Relaxed structures from a DFT study of a stack of monoclinic HfO2(001) between TaC(001) electrodes

They can include metastable forms and reference structures, such as a clean host or a free molecule. Learned potentials proposed many of the starting structures, and made any amorphous part.

A periodic cell (C65Hf60O120Ta65), relaxed in r2SCAN:
310
Lattice="11.465 0 0 0.1213 11.555 0 0.0955 0.932 28.1631" pbc="T T T"
Ta 11.366 0.483 0.035
C 10.889 2.72 0.023
C 3.845 3.558 0.003
C 1.225 5.373 0.005
Ta 3.383 5.724 0.045
Ta 5.174 8.574 0.034
Ta 9.777 9.388 0.015
C 9.165 0.067 0.063
Ta 4.247 1.345 0.074
Ta 8.792 2.342 0.09
Ta 1.607 3.155 0.088
Ta 6.096 3.951 0.086
Ta 7.954 6.659 0.057
Ta 0.87 7.586 0.062
C 4.867 10.71 0.086
Ta 7.119 11.218 0.089
Ta 10.515 4.988 0.204
Ta 5.632 6.249 2.137
C 11.358 0.493 2.229
Ta 2.086 0.924 2.215
C 4.304 1.367 2.225
Ta 6.542 1.829 2.196
C 1.666 3.148 2.237
Ta 3.891 3.591 2.239
C 6.081 4.04 2.244
C 3.466 5.816 2.215
C 7.875 6.72 2.211
C 0.848 7.601 2.226
Ta 3.048 8.042 2.217
C 5.27 8.492 2.203
Ta 7.501 8.928 2.162
C 9.689 9.387 2.212
Ta 0.423 9.847 2.231
C 2.641 10.262 2.207
C 7.067 11.153 2.237
C 8.729 2.273 2.255
Ta 10.908 2.665 2.251
Ta 8.248 4.518 2.27
C 10.51 4.944 2.251
Ta 1.311 5.38 2.263
Ta 10.105 7.214 2.251
Ta 4.841 10.705 2.257
Ta 9.297 11.573 2.251
C 2.1 0.933 4.444
Ta 4.32 1.372 4.439
C 6.514 1.824 4.448
Ta 1.648 3.156 4.447
C 3.879 3.595 4.447
Ta 6.098 4.057 4.441
C 8.304 4.496 4.45
Ta 3.482 5.827 4.433
C 5.673 6.266 4.433
Ta 7.866 6.723 4.442
C 3.054 8.036 4.42
Ta 5.274 8.484 4.449
C 7.479 8.933 4.441
C 0.435 9.828 4.435
C 4.846 10.708 4.443
Ta 7.056 11.145 4.448
Ta 11.371 0.51 4.458
Ta 8.717 2.275 4.463
C 10.933 2.714 4.495
Ta 10.514 4.934 4.459
C 1.254 5.374 4.466
C 10.096 7.161 4.47
Ta 0.846 7.588 4.472
Ta 9.686 9.375 4.46
Ta 2.635 10.254 4.459
C 9.272 11.611 4.455
Ta 8.305 4.501 6.632
Ta 3.071 7.991 6.619
Ta 0.385 9.829 6.633
Ta 4.896 10.7 6.629
C 7.068 11.165 6.644
C 11.367 0.493 6.691
Ta 2.119 0.986 6.67
C 4.304 1.376 6.654
Ta 6.494 1.831 6.699
C 8.724 2.275 6.667
C 1.675 3.157 6.698
Ta 3.852 3.616 6.655
C 6.083 4.045 6.651
C 10.511 4.944 6.699
Ta 1.269 5.344 6.68
C 3.466 5.814 6.678
Ta 5.681 6.266 6.721
C 7.883 6.712 6.652
Ta 10.056 7.176 6.708
C 0.833 7.593 6.668
C 5.274 8.487 6.66
Ta 7.504 8.946 6.732
C 9.684 9.389 6.657
C 2.642 10.257 6.66
Ta 9.267 11.595 6.662
Ta 10.942 2.714 6.782
Ta 2.631 10.173 8.714
Ta 11.43 0.489 8.843
Ta 4.253 1.286 8.824
Ta 8.726 2.294 8.815
Ta 6.042 3.986 8.81
C 8.29 4.491 8.832
Ta 7.882 6.576 8.823
Ta 0.858 7.599 8.816
C 3.044 8.017 8.841
Ta 5.23 8.56 8.804
Ta 9.756 9.493 8.817
Ta 7.077 11.26 8.799
C 2.151 0.934 8.921
C 6.485 1.843 8.928
Ta 1.696 3.194 8.902
C 3.86 3.593 8.857
Ta 10.527 4.935 8.857
Ta 3.428 5.853 8.879
C 0.461 9.825 8.856
C 4.836 10.689 8.902
C 9.302 11.633 8.903
C 1.252 5.38 8.97
C 5.671 6.239 8.975
C 10.026 7.143 9.004
C 7.507 9.011 8.965
C 10.904 2.712 9.168
O 4.401 1.452 10.939
O 7.822 6.526 10.922
O 0.291 7.705 10.903
O 5.696 8.401 10.95
O 8.402 2.438 10.967
O 3.716 5.687 11.049
O 9.683 9.643 11.009
O 0.933 11.668 10.987
Hf 6.408 1.874 11.128
O 1.729 2.96 11.123
O 6.045 4.001 11.128
Hf 5.794 6.026 11.142
O 7.084 11.375 11.052
Hf 7.549 9.446 11.16
O 10.309 5.054 11.306
O 2.961 8.762 11.282
Hf 10.185 3.013 11.413
Hf 9.803 7.008 11.377
Hf 2.544 1.059 11.632
Hf 10.958 10.848 12.012
Hf 2.692 4.384 12.221
Hf 1.568 7.942 12.313
O 10.282 1.181 12.406
Hf 4.517 9.117 12.419
O 8.442 8.253 12.585
O 3.619 10.936 12.626
O 1.696 6.017 12.781
O 3.256 2.505 13.184
O 5.43 7.224 13.209
O 0.792 9.64 13.18
O 6.402 9.813 13.306
O 1.493 0.652 13.503
O 6.02 1.559 13.527
O 9.222 3.16 13.471
O 11.018 7.312 13.482
O 4.191 4.839 13.643
O 1.06 3.882 13.78
O 8.115 6.08 13.918
O 3.225 8.478 13.904
O 10.15 10.782 13.934
Hf 7.31 7.881 14.195
Hf 9.537 1.264 14.339
Hf 4.922 3.096 14.407
Hf 2.473 10.567 14.369
Hf 0.424 5.729 14.469
Hf 6.265 11.355 14.691
Hf 1.692 2.25 14.758
Hf 4.138 6.649 14.816
Hf 10.838 9.039 14.818
Hf 8.497 4.44 14.855
O 11.181 1.801 15.217
O 6.548 3.994 15.206
O 4.307 11.07 15.168
O 2.086 6.343 15.309
O 8.894 8.617 15.252
O 8.154 11.768 15.481
O 10.457 4.772 15.684
O 3.57 2.48 15.78
O 5.978 7.025 15.792
O 1.292 9.417 15.762
O 6.607 9.61 16.026
O 8.898 2.571 16.064
O 11.277 7.22 16.121
O 2.085 11.882 16.057
O 4.335 5.001 16.233
O 5.79 1.055 16.418
O 3.676 7.876 16.541
O 1.301 3.317 16.58
O 10.488 10.139 16.598
O 8.211 5.459 16.718
Hf 3.835 0.57 17.011
Hf 10.758 2.912 17.013
Hf 1.692 7.537 17.041
Hf 8.482 9.778 16.964
Hf 6.198 5.208 17.098
Hf 7.538 1.598 17.324
Hf 9.936 6.237 17.442
Hf 5.388 8.524 17.394
Hf 0.781 10.824 17.409
Hf 3.031 3.947 17.468
O 11.213 1.082 17.769
O 8.965 8.002 17.824
O 4.465 10.342 17.803
O 6.672 3.388 17.858
O 2.157 5.773 17.912
O 8.561 11.485 18.238
O 3.884 2.214 18.36
O 10.832 4.547 18.368
O 6.265 6.835 18.438
O 1.711 9.153 18.398
O 9.277 2.486 18.646
O 2.478 11.695 18.621
O 0.149 7.106 18.748
O 7.052 9.401 18.654
O 4.759 4.75 18.826
O 6.477 1.244 19.162
O 4.296 8.195 19.218
O 1.958 3.621 19.257
O 8.91 5.929 19.34
O 11.243 10.534 19.254
Hf 10.128 0.761 19.579
Hf 3.367 10.007 19.623
Hf 5.639 3.054 19.69
Hf 1.074 5.437 19.687
Hf 7.937 7.724 19.68
Hf 2.388 1.768 19.985
Hf 9.359 4.094 20.03
Hf 7.1 11.028 20.015
Hf 4.815 6.448 20.123
Hf 0.184 8.735 20.111
O 0.379 1.486 20.382
O 9.648 8.519 20.395
O 5.104 10.705 20.431
O 7.376 3.671 20.548
O 2.824 6.051 20.542
O 4.267 2.079 20.934
O 8.971 11.279 20.882
O 11.233 4.378 20.986
O 6.702 6.669 21.084
O 2.091 9.017 21.055
O 9.587 2.197 21.244
O 2.797 11.48 21.196
O 7.35 9.18 21.28
O 0.571 6.826 21.386
O 5.169 4.479 21.539
O 2.012 2.793 21.836
O 4.411 7.6 21.833
O 6.732 12.187 21.865
O 9.034 4.939 21.976
O 11.258 9.731 21.983
Hf 4.717 11.804 22.194
Hf 11.465 2.478 22.256
Hf 2.465 7.177 22.323
Hf 9.205 9.494 22.273
Hf 7.081 4.753 22.381
Hf 8.304 1.441 22.631
Hf 3.672 3.474 22.62
Hf 10.797 5.716 22.717
Hf 1.554 10.53 22.674
O 9.648 7.471 22.802
Hf 6.149 8.153 22.77
O 3.137 5.423 23.149
O 0.604 12.287 23.094
O 5.299 10.087 23.18
O 4.542 1.865 23.516
O 7.247 3.044 23.498
O 9.161 11.296 23.459
O 0.223 4.038 23.571
O 6.94 6.346 23.714
O 2.427 8.835 23.725
O 3.239 11.418 23.696
O 9.94 2.152 23.856
O 7.847 9.003 23.885
O 1.041 6.66 24.055
O 4.965 7.922 24.421
O 2.777 3.326 24.525
O 9.82 5.393 24.615
Hf 8.803 7.128 24.648
O 0.591 10.339 24.597
Hf 4.061 9.772 24.804
Hf 10.701 11.81 24.814
Hf 2.264 5.235 25.032
Hf 3.253 1.455 25.176
Hf 0.695 8.437 25.159
O 10.309 8.165 25.291
Hf 10.624 3.55 25.421
Hf 6.775 2.721 25.914
Hf 5.675 6.688 25.889
Hf 7.615 10.158 25.881
O 7.242 12.168 25.925
O 11.376 1.658 25.991
O 6.192 4.765 25.994
O 3.595 6.349 25.998
O 4.764 2.144 26.125
O 8.76 3.165 26.122
O 0.922 4.354 26.135
O 7.557 7.749 26.106
O 5.581 9.799 26.079
O 9.623 10.641 26.056
O 3.111 11.178 26.083
C 2.208 1.875 28.013
C 6.641 2.739 28.126
C 5.726 7.141 28.068
C 3.165 8.968 28.072
C 7.593 9.911 28.078
C 0.545 10.764 28.092
C 8.416 5.442 28.157
C 10.188 8.092 28.155
Ta 2.714 11.204 28.154
